Relaxed structures from a DFT study of CoCp2 adsorbed on bare RuAl(110)

They can include metastable forms and reference structures, such as a clean host or a free molecule. Learned potentials proposed many of the starting structures, and made any amorphous part.

A slab (32 Al, 10 C, 1 Co, 10 H and 32 Ru atoms, net moment 2 μB), relaxed in r2SCAN+rVV10 with the first 32 atoms held:
85
Lattice="11.9071 0 0 -5.9535 8.4196 0 0 0 27" pbc="T T F"
Al 1.488 0 5
Al 4.465 0 5
Al 7.442 0 5
Al 10.419 0 5
Ru 0 2.105 5
Ru 2.977 2.105 5
Ru 5.954 2.105 5
Ru 8.93 2.105 5
Al -1.488 4.21 5
Al 1.488 4.21 5
Al 4.465 4.21 5
Al 7.442 4.21 5
Ru -2.977 6.315 5
Ru 0 6.315 5
Ru 2.977 6.315 5
Ru 5.954 6.315 5
Ru 0 0 7.105
Ru 2.977 0 7.105
Ru 5.954 0 7.105
Ru 8.93 0 7.105
Al -1.488 2.105 7.105
Al 1.488 2.105 7.105
Al 4.465 2.105 7.105
Al 7.442 2.105 7.105
Ru -2.977 4.21 7.105
Ru 0 4.21 7.105
Ru 2.977 4.21 7.105
Ru 5.954 4.21 7.105
Al -4.465 6.315 7.105
Al -1.488 6.315 7.105
Al 1.488 6.315 7.105
Al 4.465 6.315 7.105
Ru 0 2.104 9.156
Ru 2.989 2.103 9.182
Ru 5.953 2.104 9.204
Ru 8.918 2.104 9.182
Al -1.513 4.211 9.24
Al 1.515 4.221 9.16
Al 4.474 4.218 9.2
Al 7.459 4.21 9.212
Ru -2.977 6.314 9.231
Ru -0.019 6.297 9.212
Ru 2.976 6.314 9.172
Ru 5.973 6.33 9.211
Al -4.441 8.416 9.24
Al -1.504 8.418 9.212
Al 1.479 8.409 9.2
Al 4.439 8.407 9.16
Al 1.49 2.148 11.159
Al 10.418 2.058 11.158
Ru 5.934 0.044 11.278
Ru 11.881 0.022 11.33
Al 4.421 2.107 11.298
Al 7.486 2.098 11.297
Ru 0.026 4.186 11.33
Ru 2.962 4.247 11.282
Ru 5.972 4.162 11.276
Al 7.482 6.235 11.339
Al 1.469 6.344 11.252
Al 4.484 6.282 11.251
Al -1.529 6.39 11.341
Ru 2.991 8.379 11.282
Ru 2.894 0.013 11.574
Ru -2.895 4.191 11.57
H 0.09 0.519 13.069
H -0.09 3.682 13.068
C -1.116 4.33 13.084
C -4.841 8.284 13.084
Co -2.981 6.305 13.495
C 2.288 0.595 13.564
C -2.291 3.591 13.553
H 2.263 1.67 13.722
H 9.651 2.516 13.713
C -1.062 5.579 13.899
H -0.185 6.212 13.926
H 6.126 6.4 13.909
C -4.902 7.03 13.891
C -2.91 4.435 14.573
C -3.057 8.165 14.585
C -1.989 5.444 14.966
C -3.983 7.156 14.965
H 8.128 4.13 15.141
H 3.762 0.046 15.161
H -1.977 6.001 15.891
H -4.005 6.594 15.887

A slab (32 Al, 10 C, 1 Co, 10 H and 32 Ru atoms, net moment 0.8 μB), relaxed in r2SCAN+rVV10 with the first 32 atoms held:
85
Lattice="11.9071 0 0 -5.9535 8.4196 0 0 0 27" pbc="T T F"
Al 1.488 0 5
Al 4.465 0 5
Al 7.442 0 5
Al 10.419 0 5
Ru 0 2.105 5
Ru 2.977 2.105 5
Ru 5.954 2.105 5
Ru 8.93 2.105 5
Al -1.488 4.21 5
Al 1.488 4.21 5
Al 4.465 4.21 5
Al 7.442 4.21 5
Ru -2.977 6.315 5
Ru 0 6.315 5
Ru 2.977 6.315 5
Ru 5.954 6.315 5
Ru 0 0 7.105
Ru 2.977 0 7.105
Ru 5.954 0 7.105
Ru 8.93 0 7.105
Al -1.488 2.105 7.105
Al 1.488 2.105 7.105
Al 4.465 2.105 7.105
Al 7.442 2.105 7.105
Ru -2.977 4.21 7.105
Ru 0 4.21 7.105
Ru 2.977 4.21 7.105
Ru 5.954 4.21 7.105
Al -4.465 6.315 7.105
Al -1.488 6.315 7.105
Al 1.488 6.315 7.105
Al 4.465 6.315 7.105
Al 1.485 0.003 9.184
Al 4.465 0 9.183
Al 7.436 0.003 9.177
Al 10.425 0.004 9.184
Ru -0.005 2.116 9.193
Ru 2.971 2.114 9.194
Ru 5.96 2.111 9.189
Ru 8.934 2.111 9.194
Al -1.489 4.212 9.179
Al 1.503 4.214 9.215
Al 4.463 4.212 9.231
Al 7.435 4.21 9.209
Ru -2.975 6.31 9.196
Ru -0.003 6.309 9.193
Ru 2.969 6.316 9.194
Ru 5.961 6.307 9.193
Al 4.469 2.066 11.212
Al 4.454 6.359 11.206
Ru 0.011 0.001 11.292
Ru 8.906 0.014 11.275
Al 1.486 2.11 11.273
Al 7.441 2.122 11.279
Al 10.418 2.085 11.298
Ru -2.957 4.207 11.295
Ru -0.028 4.199 11.288
Al -1.485 6.32 11.296
Al 1.48 6.295 11.275
Al 7.443 6.304 11.282
Ru -2.985 8.406 11.283
Ru 0.014 8.411 11.282
Ru 5.94 4.205 11.383
Ru 3.002 4.209 11.451
C 3.985 4.914 13.497
C 5.3 4.306 13.736
H 3.815 5.971 13.653
C 2.978 3.893 13.752
H 6.236 4.846 13.824
H 1.945 4.088 13.999
C 5.094 2.93 14.09
C 3.686 2.696 14.168
H 5.87 2.2 14.264
H 3.218 1.744 14.374
Co 4.247 4.049 15.515
H 3.848 6.617 16.611
H 6.262 5.463 16.902
C 4.028 5.585 16.874
H 1.965 4.736 17.031
C 5.309 4.975 17.033
C 3.032 4.593 17.099
C 5.108 3.602 17.335
C 3.698 3.362 17.361
H 3.222 2.41 17.541
H 5.88 2.863 17.484

A slab (32 Al, 10 C, 1 Co, 10 H and 32 Ru atoms, net moment 0.2 μB), relaxed in r2SCAN+rVV10 with the first 32 atoms held:
85
Lattice="11.9071 0 0 -5.9535 8.4196 0 0 0 27" pbc="T T F"
Al 1.488 0 5
Al 4.465 0 5
Al 7.442 0 5
Al 10.419 0 5
Ru 0 2.105 5
Ru 2.977 2.105 5
Ru 5.954 2.105 5
Ru 8.93 2.105 5
Al -1.488 4.21 5
Al 1.488 4.21 5
Al 4.465 4.21 5
Al 7.442 4.21 5
Ru -2.977 6.315 5
Ru 0 6.315 5
Ru 2.977 6.315 5
Ru 5.954 6.315 5
Ru 0 0 7.105
Ru 2.977 0 7.105
Ru 5.954 0 7.105
Ru 8.93 0 7.105
Al -1.488 2.105 7.105
Al 1.488 2.105 7.105
Al 4.465 2.105 7.105
Al 7.442 2.105 7.105
Ru -2.977 4.21 7.105
Ru 0 4.21 7.105
Ru 2.977 4.21 7.105
Ru 5.954 4.21 7.105
Al -4.465 6.315 7.105
Al -1.488 6.315 7.105
Al 1.488 6.315 7.105
Al 4.465 6.315 7.105
Al 4.462 0.003 9.177
Al 7.442 0.002 9.175
Ru 0.001 2.098 9.201
Ru 2.969 2.118 9.197
Ru 5.954 2.125 9.184
Ru 8.939 2.116 9.197
Al -1.465 4.209 9.185
Al 1.464 4.21 9.187
Ru -2.971 6.301 9.191
Ru -0.002 6.323 9.192
Ru 2.97 6.302 9.189
Ru 5.953 6.29 9.177
Al -4.465 8.416 9.178
Al 4.468 8.416 9.177
Al 4.465 4.207 9.254
Al 7.443 4.207 9.255
Al 4.476 2.073 11.205
Al 7.432 2.07 11.207
Al -4.479 6.337 11.197
Al 4.479 6.34 11.197
Al 1.487 2.08 11.286
Al 10.421 2.077 11.286
Al -1.489 6.32 11.274
Al 1.484 6.322 11.275
Ru -2.976 8.413 11.272
Ru -0.003 8.416 11.27
Ru 2.974 8.41 11.262
Ru 5.956 8.409 11.277
Ru -0.002 4.21 11.388
Ru 2.997 4.211 11.472
Ru 8.91 4.207 11.477
Ru 5.952 4.208 11.623
H -1.471 3.828 12.394
H 1.465 3.849 12.39
C 4.213 4.154 13.174
C 7.694 4.154 13.181
H 4.355 1.977 13.794
H 7.551 1.977 13.801
H -4.343 6.331 13.808
H 4.341 6.332 13.804
C 4.316 3.017 14.099
C 7.587 3.017 14.105
C 4.309 5.291 14.104
C 7.593 5.291 14.109
Co 5.951 4.158 14.477
C 4.32 3.44 15.452
C 7.577 3.441 15.458
C 4.317 4.862 15.455
C 7.581 4.863 15.461
H 4.363 2.796 16.317
H 7.53 2.796 16.323
H 4.355 5.503 16.323
H 7.539 5.504 16.329

A slab (32 Al, 10 C, 1 Co, 10 H and 32 Ru atoms), relaxed in rev-vdW-DF2 with the first 32 atoms held:
85
Lattice="11.9714 0 0 -5.9857 8.465 0 0 0 27.1458" pbc="T T F"
Al 1.496 0 5.027
Al 4.489 0 5.027
Al 7.482 0 5.027
Al 10.475 0 5.027
Ru 0 2.116 5.027
Ru 2.993 2.116 5.027
Ru 5.986 2.116 5.027
Ru 8.978 2.116 5.027
Al -1.496 4.233 5.027
Al 1.496 4.233 5.027
Al 4.489 4.233 5.027
Al 7.482 4.233 5.027
Ru -2.993 6.349 5.027
Ru 0 6.349 5.027
Ru 2.993 6.349 5.027
Ru 5.986 6.349 5.027
Ru 0 0 7.143
Ru 2.993 0 7.143
Ru 5.986 0 7.143
Ru 8.978 0 7.143
Al -1.496 2.116 7.143
Al 1.496 2.116 7.143
Al 4.489 2.116 7.143
Al 7.482 2.116 7.143
Ru -2.993 4.233 7.143
Ru 0 4.233 7.143
Ru 2.993 4.233 7.143
Ru 5.986 4.233 7.143
Al -4.489 6.349 7.143
Al -1.496 6.349 7.143
Al 1.496 6.349 7.143
Al 4.489 6.349 7.143
Ru 0.001 2.115 9.199
Ru 3.008 2.113 9.227
Ru 8.964 2.117 9.227
Al 1.517 4.242 9.208
Al 4.501 4.242 9.239
Ru 2.993 6.348 9.22
Al 1.485 8.454 9.24
Al 4.469 8.453 9.208
Ru 5.986 2.115 9.251
Al -1.521 4.235 9.287
Al 7.502 4.235 9.263
Ru -2.992 6.348 9.279
Ru -0.017 6.33 9.258
Ru 6.003 6.366 9.257
Al -4.463 8.46 9.287
Al -1.515 8.46 9.264
Al 10.471 2.056 11.222
Al 1.503 2.171 11.224
Ru 5.981 0.047 11.323
Ru 5.99 4.181 11.321
Ru 2.988 4.272 11.319
Al 4.515 6.327 11.335
Al 1.472 6.367 11.337
Ru 2.999 8.421 11.319
Ru -0.012 0.023 11.373
Al 4.442 2.104 11.379
Al 7.53 2.124 11.379
Ru 0.015 4.205 11.373
Al 7.515 6.25 11.409
Al -1.528 6.441 11.411
Ru 2.892 0.005 11.63
Ru -2.889 4.22 11.628
H 0.142 0.562 13.144
H -0.138 3.657 13.144
C -1.147 4.31 13.159
C -4.837 8.368 13.157
C 2.344 0.616 13.632
C -2.342 3.589 13.623
Co -2.996 6.337 13.553
H 2.341 1.699 13.798
H 9.637 2.505 13.785
C -1.082 5.565 13.971
H -0.189 6.189 14.004
H 6.164 6.49 13.989
C -4.912 7.109 13.964
C -2.96 4.451 14.634
C -3.034 8.213 14.644
C -2.024 5.453 15.033
C -3.976 7.213 15.033
H 3.834 0.035 15.218
H 8.126 4.158 15.2
H -1.997 6.003 15.972
H -4.01 6.657 15.968

A slab (32 Al, 10 C, 1 Co, 10 H and 32 Ru atoms, net moment 1.1 μB), relaxed in vdW-DF2 with the first 32 atoms held:
85
Lattice="12.2309 0 0 -6.1155 8.6486 0 0 0 27.7344" pbc="T T F"
Al 1.528 0 5.136
Al 4.586 0 5.136
Al 7.644 0 5.136
Al 10.702 0 5.136
Ru 0 2.162 5.136
Ru 3.058 2.162 5.136
Ru 6.116 2.162 5.136
Ru 9.173 2.162 5.136
Al -1.529 4.324 5.136
Al 1.529 4.324 5.136
Al 4.586 4.324 5.136
Al 7.644 4.324 5.136
Ru -3.058 6.487 5.136
Ru 0 6.487 5.136
Ru 3.058 6.487 5.136
Ru 6.116 6.487 5.136
Ru 0 0 7.298
Ru 3.058 0 7.298
Ru 6.116 0 7.298
Ru 9.173 0 7.298
Al -1.528 2.162 7.298
Al 1.529 2.162 7.298
Al 4.586 2.162 7.298
Al 7.644 2.162 7.298
Ru -3.058 4.324 7.298
Ru 0 4.324 7.298
Ru 3.058 4.324 7.298
Ru 6.116 4.324 7.298
Al -4.586 6.487 7.298
Al -1.528 6.487 7.298
Al 1.529 6.487 7.298
Al 4.586 6.487 7.298
Ru 0 2.163 9.407
Ru 3.073 2.164 9.42
Ru 6.115 2.163 9.434
Ru 9.158 2.161 9.42
Al 1.517 4.332 9.428
Al 4.603 4.331 9.422
Ru -0.004 6.476 9.443
Ru 3.058 6.487 9.43
Ru 6.119 6.498 9.443
Al 1.513 8.643 9.422
Al 4.598 8.642 9.428
Al 1.542 0 9.515
Al 4.561 0 9.467
Al -1.543 4.326 9.516
Al 7.669 4.325 9.467
Ru -3.058 6.487 9.452
Al 10.684 2.119 11.451
Al 1.546 2.209 11.451
Ru 3.067 4.368 11.544
Ru 3.049 8.607 11.545
Ru 6.125 0.045 11.576
Al 4.559 2.163 11.597
Al 7.672 2.163 11.597
Ru 6.105 4.28 11.575
Al 7.619 6.426 11.561
Al -1.505 6.55 11.562
Al 1.503 6.495 11.6
Al 4.612 6.479 11.6
Ru 12.206 0.021 11.689
Ru 0.023 4.306 11.69
Ru 3.001 0.014 11.792
Ru -3.003 4.313 11.792
Co -3.06 6.489 13.445
C 0.58 0.405 14.024
C 2.011 0.733 13.969
H -0.211 1.141 13.996
H 2.365 1.755 14.014
H 9.866 2.576 14.016
H 0.21 3.201 13.998
C -2.015 3.599 13.971
C -0.586 3.933 14.026
C -2.718 4.647 14.676
C -0.457 5.15 14.741
C 6.562 7.837 14.739
C -3.406 8.331 14.675
H 0.476 5.644 14.97
H 5.626 7.347 14.967
H 8.513 4.519 15.063
C -1.739 5.594 15.146
C -4.39 7.388 15.143
H -2.406 8.457 15.064
H -4.228 6.589 15.849
H -1.904 6.391 15.853

A slab (32 Al and 32 Ru atoms), relaxed in rev-vdW-DF2 with the first 32 atoms held:
64
Lattice="11.9714 0 0 -5.9857 8.465 0 0 0 27.1458" pbc="T T F"
Al 1.496 0 5.027
Al 4.489 0 5.027
Al 7.482 0 5.027
Al 10.475 0 5.027
Ru 0 2.116 5.027
Ru 2.993 2.116 5.027
Ru 5.986 2.116 5.027
Ru 8.978 2.116 5.027
Al -1.496 4.233 5.027
Al 1.496 4.233 5.027
Al 4.489 4.233 5.027
Al 7.482 4.233 5.027
Ru -2.993 6.349 5.027
Ru 0 6.349 5.027
Ru 2.993 6.349 5.027
Ru 5.986 6.349 5.027
Ru 0 0 7.143
Ru 2.993 0 7.143
Ru 5.986 0 7.143
Ru 8.978 0 7.143
Al -1.496 2.116 7.143
Al 1.496 2.116 7.143
Al 4.489 2.116 7.143
Al 7.482 2.116 7.143
Ru -2.993 4.233 7.143
Ru 0 4.233 7.143
Ru 2.993 4.233 7.143
Ru 5.986 4.233 7.143
Al -4.489 6.349 7.143
Al -1.496 6.349 7.143
Al 1.496 6.349 7.143
Al 4.489 6.349 7.143
Al 1.497 0 9.232
Al 4.49 0 9.233
Al 7.482 0 9.233
Al 10.475 0 9.233
Ru 0 2.117 9.241
Ru 2.993 2.116 9.241
Ru 5.986 2.117 9.241
Ru 8.979 2.117 9.241
Al -1.497 4.233 9.232
Al 1.497 4.233 9.233
Al 4.489 4.233 9.233
Al 7.482 4.233 9.233
Ru -2.993 6.349 9.241
Ru 0 6.349 9.242
Ru 2.993 6.349 9.241
Ru 5.986 6.349 9.241
Ru 0.001 0 11.33
Ru 2.992 0.001 11.33
Ru 5.986 0.001 11.331
Ru 8.979 0 11.33
Ru -2.992 4.233 11.33
Ru -0.001 4.233 11.33
Ru 2.993 4.234 11.33
Ru 5.985 4.232 11.331
Al -1.496 2.116 11.37
Al 1.496 2.118 11.37
Al 4.489 2.117 11.37
Al 7.483 2.117 11.37
Al -4.489 6.348 11.37
Al 1.496 6.35 11.37
Al 4.49 6.349 11.37
Al -1.496 6.351 11.37

A slab (32 Al, 10 C, 1 Co, 10 H and 32 Ru atoms), relaxed in rev-vdW-DF2 with the first 32 atoms held:
85
Lattice="11.9714 0 0 -5.9857 8.465 0 0 0 27.1458" pbc="T T F"
Al 1.496 0 5.027
Al 4.489 0 5.027
Al 7.482 0 5.027
Al 10.475 0 5.027
Ru 0 2.116 5.027
Ru 2.993 2.116 5.027
Ru 5.986 2.116 5.027
Ru 8.978 2.116 5.027
Al -1.496 4.233 5.027
Al 1.496 4.233 5.027
Al 4.489 4.233 5.027
Al 7.482 4.233 5.027
Ru -2.993 6.349 5.027
Ru 0 6.349 5.027
Ru 2.993 6.349 5.027
Ru 5.986 6.349 5.027
Ru 0 0 7.143
Ru 2.993 0 7.143
Ru 5.986 0 7.143
Ru 8.978 0 7.143
Al -1.496 2.116 7.143
Al 1.496 2.116 7.143
Al 4.489 2.116 7.143
Al 7.482 2.116 7.143
Ru -2.993 4.233 7.143
Ru 0 4.233 7.143
Ru 2.993 4.233 7.143
Ru 5.986 4.233 7.143
Al -4.489 6.349 7.143
Al -1.496 6.349 7.143
Al 1.496 6.349 7.143
Al 4.489 6.349 7.143
Al 4.486 0.002 9.221
Al 7.483 0.002 9.22
Ru 0.001 2.113 9.247
Ru 2.986 2.132 9.242
Ru 5.986 2.139 9.23
Ru 8.986 2.131 9.241
Al -1.474 4.233 9.24
Al 1.474 4.234 9.24
Ru -2.987 6.333 9.236
Ru 2.987 6.334 9.235
Ru 5.986 6.323 9.223
Ru -0.001 6.355 9.239
Al -4.488 8.463 9.222
Al 4.492 8.463 9.22
Al 4.491 4.231 9.306
Al 7.482 4.231 9.306
Ru 0.003 -0.001 11.316
Al 4.503 2.082 11.28
Al 7.47 2.079 11.281
Al -4.505 6.378 11.27
Al 4.505 6.381 11.27
Ru -2.991 8.461 11.313
Ru -0.003 8.457 11.311
Ru 2.992 8.459 11.303
Al 1.5 2.095 11.362
Al 10.474 2.091 11.363
Ru 0 4.236 11.438
Al -1.5 6.354 11.355
Al 1.497 6.357 11.355
Ru 3.023 4.237 11.524
Ru 8.948 4.232 11.525
Ru 5.986 4.234 11.695
H -1.485 3.897 12.456
H 1.484 3.903 12.457
C 4.236 4.208 13.241
C 7.743 4.199 13.246
H 4.371 2.023 13.874
H 7.594 2.014 13.876
H -4.348 6.391 13.866
H 4.37 6.4 13.859
C 4.341 3.073 14.174
C 7.629 3.064 14.178
C 7.644 5.343 14.173
C 4.341 5.353 14.167
Co 5.989 4.214 14.552
C 4.342 3.504 15.531
C 7.628 3.494 15.536
C 4.342 4.931 15.527
C 7.638 4.92 15.532
H 7.588 2.848 16.41
H 4.376 2.859 16.407
H 4.374 5.582 16.398
H 7.608 5.57 16.404

A slab (32 Al, 10 C, 1 Co, 10 H and 32 Ru atoms), relaxed in vdW-DF2 with the first 32 atoms held:
85
Lattice="12.2309 0 0 -6.1155 8.6486 0 0 0 27.7344" pbc="T T F"
Al 1.528 0 5.136
Al 4.586 0 5.136
Al 7.644 0 5.136
Al 10.702 0 5.136
Ru 0 2.162 5.136
Ru 3.058 2.162 5.136
Ru 6.116 2.162 5.136
Ru 9.173 2.162 5.136
Al -1.529 4.324 5.136
Al 1.529 4.324 5.136
Al 4.586 4.324 5.136
Al 7.644 4.324 5.136
Ru -3.058 6.487 5.136
Ru 0 6.487 5.136
Ru 3.058 6.487 5.136
Ru 6.116 6.487 5.136
Ru 0 0 7.298
Ru 3.058 0 7.298
Ru 6.116 0 7.298
Ru 9.173 0 7.298
Al -1.528 2.162 7.298
Al 1.529 2.162 7.298
Al 4.586 2.162 7.298
Al 7.644 2.162 7.298
Ru -3.058 4.324 7.298
Ru 0 4.324 7.298
Ru 3.058 4.324 7.298
Ru 6.116 4.324 7.298
Al -4.586 6.487 7.298
Al -1.528 6.487 7.298
Al 1.529 6.487 7.298
Al 4.586 6.487 7.298
Al 4.584 0.001 9.418
Al 7.644 0.004 9.417
Ru 0.002 2.162 9.448
Ru 3.046 2.183 9.438
Ru 6.118 2.194 9.421
Ru 9.184 2.185 9.443
Al -1.503 4.324 9.441
Al 1.505 4.324 9.446
Ru 6.117 6.448 9.415
Ru -3.05 6.46 9.435
Ru -0.001 6.489 9.436
Ru 3.049 6.463 9.427
Al -4.588 8.64 9.42
Al 4.59 8.643 9.418
Al 4.584 4.321 9.535
Al 7.65 4.32 9.522
Al 4.597 2.102 11.489
Al 7.622 2.13 11.515
Al 4.592 6.534 11.484
Al 7.621 6.505 11.51
Ru 3.048 8.646 11.546
Al 1.538 2.119 11.597
Al 10.701 2.121 11.594
Al -1.532 6.484 11.593
Al 1.536 6.493 11.594
Ru -3.059 8.632 11.556
Ru 0 8.632 11.555
Ru 6.118 8.642 11.564
Ru 0.014 4.332 11.691
Ru 3.083 4.325 11.826
Ru 9.125 4.322 11.836
Ru 6.07 4.328 11.907
H -1.52 3.832 12.659
H 1.511 3.844 12.703
C 4.403 4.28 13.563
C 8.172 4.291 13.74
H 4.552 2.097 14.186
H 4.526 6.46 14.207
H 8.016 2.111 14.33
H -4.222 6.469 14.341
C 4.529 3.135 14.486
C 4.515 5.42 14.497
C 8.008 3.147 14.638
C 8.003 5.433 14.644
Co 6.259 4.285 14.91
C 4.533 3.556 15.849
C 4.524 4.986 15.856
C 7.907 3.572 16
C 7.905 5 16.004
H 4.56 2.91 16.713
H 4.544 5.623 16.727
H 7.823 2.927 16.862
H 7.819 5.64 16.869
